Relaxed crystal structures

Ca4MnO5 (R-3m), relaxed in HSE06:
{"group": "R-3m", "cell": {"a": 3.346, "c": 40.713}, "sites": [["Mn", "3a", 0, 0, 0], ["Ca", "6c", 0, 0, 0.3972], ["Ca", "6c", 0, 0, 0.2009], ["O", "6c", 0, 0, 0.3031], ["O", "6c", 0, 0, 0.0981], ["O", "3b", 0, 0, 0.5]]}

Ca4MnO5 (P4/nmm), relaxed in r2SCAN+U:
{"group": "P4/nmm", "origin": 2, "cell": {"a": 3.363, "c": 23.422}, "sites": [["Mn", "2c", 0.25, 0.25, 0.0452], ["Ca", "2c", 0.25, 0.25, 0.243], ["Ca", "2c", 0.25, 0.25, 0.4486], ["Ca", "2c", 0.25, 0.25, 0.6542], ["Ca", "2c", 0.25, 0.25, 0.8601], ["O", "2c", 0.25, 0.25, 0.1396], ["O", "2c", 0.25, 0.25, 0.3458], ["O", "2c", 0.25, 0.25, 0.5514], ["O", "2c", 0.25, 0.25, 0.7567], ["O", "2c", 0.25, 0.25, 0.9565]]}
